Relaxed point defects in Ti2GeSi (P21/m)

Each is one defect in a periodic cell, named by the atoms that it adds and removes. Nearby atoms may have rearranged, and its site needn't be the most stable one. Unless it was free, the lattice is the bulk crystal's, which may come from another functional.

Pb in place of one Ti atom (Ge16PbSi16Ti31), relaxed in r2SCAN:
64
Lattice="5.0237 -7.3502 6.6156 -10.0475 0 -13.2312 0.0325 0 -13.2468" pbc="T T T"
Ge -9.198 -0.952 -23.379
Si -8.203 -0.937 -20.101
Si -6.766 -2.768 -19.548
Pb -4.461 -6.424 -18.876
Ti -4.326 -2.761 -18.747
Ti -6.839 -4.621 -17.767
Ti -6.811 -0.929 -17.773
Ge -9.212 -0.941 -16.878
Ge -4.168 -0.921 -16.883
Ge -4.174 -4.554 -16.762
Ge -5.794 -2.765 -16.215
Ti -3.14 -2.716 -15.272
Ti -3.176 -6.429 -15.215
Ti -5.622 -0.941 -14.38
Ti -5.617 -4.601 -14.305
Si -8.175 -1.011 -13.633
Si -3.179 -4.572 -13.485
Si -3.24 -0.943 -13.521
Si -6.784 -2.783 -12.958
Si -1.767 -6.429 -12.932
Si -1.741 -2.739 -12.932
Ti -4.36 -6.43 -12.115
Ti 0.671 -6.43 -12.123
Ti -4.37 -2.746 -12.119
Ti 0.698 -2.749 -12.129
Ti -6.833 -4.582 -11.15
Ti -1.788 -4.58 -11.157
Ti -6.865 -0.925 -11.205
Ti -1.814 -0.886 -11.152
Ge -4.189 -4.569 -10.262
Ge 0.855 -4.589 -10.266
Ge -4.224 -0.875 -10.281
Ge -0.774 -6.43 -9.605
Ge -5.825 -2.726 -9.601
Ge -0.769 -2.743 -9.6
Ti -3.167 -6.431 -8.75
Ti 1.85 -6.431 -8.7
Ti 1.883 -2.792 -8.659
Ti -3.156 -2.669 -8.738
Ti -5.668 -4.565 -7.759
Ti -0.598 -4.568 -7.764
Ti -5.65 -0.912 -7.707
Ti -0.593 -0.909 -7.689
Si -3.152 -4.497 -7.021
Si 1.783 -4.565 -6.907
Si -3.21 -0.909 -6.888
Si -1.718 -6.43 -6.445
Si 3.055 -6.428 -6.403
Si -1.761 -2.726 -6.342
Ti 0.608 -6.429 -5.551
Ti 0.654 -2.762 -5.504
Ti -1.843 -4.585 -4.59
Ti -1.809 -0.927 -4.535
Ge 0.799 -4.632 -3.665
Ge -0.869 -6.429 -2.971
Ge -0.802 -2.782 -2.985
Ge 4.188 -6.43 -2.887
Ti 1.867 -2.838 -2.121
Ti 1.804 -6.429 -2.042
Ti -0.627 -4.597 -1.09
Ti -0.643 -0.94 -1.142
Si 1.813 -4.6 -0.272
Si 3.24 -6.43 0.312
Ge 4.23 -6.43 3.635

Pb in place of one Ge atom (Ge15PbSi16Ti32), relaxed in r2SCAN:
64
Lattice="5.0237 -7.3502 6.6156 -10.0475 0 -13.2312 0.0325 0 -13.2468" pbc="T T T"
Ge -9.191 -0.917 -23.502
Si -8.217 -0.933 -20.11
Si -6.803 -2.777 -19.544
Ti -4.357 -6.429 -18.764
Ti -4.348 -2.756 -18.762
Ti -6.802 -4.599 -17.794
Ti -6.826 -0.919 -17.773
Ge -4.168 -4.591 -16.886
Ge -9.222 -0.915 -16.876
Ge -4.172 -0.919 -16.884
Ge -5.803 -2.759 -16.217
Ti -3.16 -2.754 -15.303
Ti -3.333 -6.429 -15.207
Ti -5.628 -4.603 -14.352
Ti -5.636 -0.914 -14.351
Si -3.193 -4.575 -13.495
Si -8.235 -0.917 -13.533
Si -3.201 -0.913 -13.531
Si -6.807 -2.779 -12.992
Si -1.772 -6.429 -12.943
Si -1.78 -2.731 -12.929
Ti -4.376 -6.429 -12.12
Ti 0.671 -6.429 -12.136
Ti -4.388 -2.76 -12.136
Ti 0.675 -2.752 -12.146
Ti -6.836 -4.592 -11.171
Ti -1.802 -4.59 -11.158
Ti -6.862 -1.016 -11.237
Ti -1.779 -0.909 -11.178
Ge -4.198 -4.593 -10.261
Ge 0.852 -4.589 -10.269
Ge -4.147 -0.958 -10.291
Ge -0.782 -6.429 -9.603
Ge -5.824 -2.759 -9.586
Ge -0.779 -2.749 -9.601
Ti -3.177 -6.429 -8.696
Ti 1.863 -6.429 -8.701
Ti -3.178 -2.759 -8.696
Ti 1.864 -2.754 -8.687
Ti -5.652 -4.594 -7.719
Ti -0.613 -4.594 -7.735
Ti -0.604 -0.905 -7.736
Ti -5.639 -1.008 -7.629
Si -3.211 -4.591 -6.918
Si 1.823 -4.595 -6.915
Si -3.209 -0.908 -6.909
Si -1.783 -2.729 -6.376
Si -1.782 -6.429 -6.326
Si 3.256 -6.429 -6.349
Ti 0.67 -6.429 -5.537
Ti 0.636 -2.749 -5.52
Ti -1.838 -4.492 -4.622
Ti -1.812 -0.916 -4.556
Ge 0.876 -4.55 -3.675
Ge 4.224 -6.429 -2.999
Ge -0.8 -2.749 -2.971
Pb -0.91 -6.429 -2.939
Ti 1.873 -6.429 -2.082
Ti 1.846 -2.75 -2.081
Ti -0.628 -0.914 -1.104
Ti -0.615 -4.5 -1.013
Si 1.814 -4.6 -0.294
Si 3.242 -6.429 0.28
Ge 4.221 -6.429 3.64

Pb in place of one Si atom (Ge16PbSi15Ti32), relaxed in r2SCAN:
64
Lattice="5.0237 -7.3502 6.6156 -10.0475 0 -13.2312 0.0325 0 -13.2468" pbc="T T T"
Ge -9.224 -0.909 -23.509
Si -8.231 -0.915 -20.144
Si -6.8 -2.75 -19.577
Ti -4.414 -6.431 -18.763
Ti -4.364 -2.733 -18.753
Ti -6.84 -4.611 -17.804
Ti -6.826 -0.91 -17.785
Ge -4.2 -4.604 -16.893
Ge -9.219 -0.917 -16.892
Ge -4.185 -0.913 -16.888
Ge -5.823 -2.792 -16.264
Ti -3.173 -6.431 -15.318
Ti -3.176 -2.761 -15.324
Ti -5.645 -4.604 -14.351
Ti -5.594 -1.055 -14.423
Si -8.314 -0.99 -13.551
Si -3.207 -4.597 -13.528
Si -3.201 -0.928 -13.533
Si -1.777 -6.431 -12.96
Si -1.776 -2.762 -12.961
Si -6.817 -2.775 -12.95
Ti -4.384 -6.431 -12.139
Ti 0.658 -6.431 -12.14
Ti -4.381 -2.765 -12.135
Ti 0.659 -2.779 -12.137
Ti -6.849 -4.603 -11.164
Ti -1.802 -4.603 -11.17
Ti -1.816 -0.901 -11.188
Ti -6.871 -1.067 -11.053
Ge -4.195 -4.596 -10.276
Ge 0.839 -4.6 -10.273
Ge -4.21 -0.94 -10.244
Ge -0.798 -6.431 -9.566
Ge -0.799 -2.72 -9.649
Ge -5.815 -2.797 -9.547
Ti -3.221 -6.431 -8.721
Ti 1.86 -6.431 -8.697
Ti 1.848 -2.752 -8.709
Ti -3.17 -2.739 -8.703
Ti -0.57 -4.457 -7.807
Ti -5.678 -4.601 -7.726
Ti -5.659 -0.912 -7.72
Ti -0.622 -0.908 -7.736
Si 1.822 -4.585 -6.918
Si -3.29 -4.522 -6.935
Si -3.224 -0.91 -6.908
Si 3.264 -6.431 -6.367
Pb -1.633 -6.431 -6.259
Si -1.793 -2.737 -6.334
Ti 0.643 -2.748 -5.52
Ti 0.864 -6.431 -5.414
Ti -1.825 -0.909 -4.548
Ti -1.847 -4.446 -4.437
Ge 0.814 -4.573 -3.628
Ge -0.814 -6.431 -2.976
Ge 4.223 -6.431 -2.987
Ge -0.791 -2.716 -2.932
Ti 1.837 -6.431 -2.078
Ti 1.853 -2.774 -2.087
Ti -0.635 -4.601 -1.105
Ti -0.654 -0.912 -1.11
Si 1.8 -4.603 -0.292
Si 3.228 -6.431 0.279
Ge 4.216 -6.431 3.633
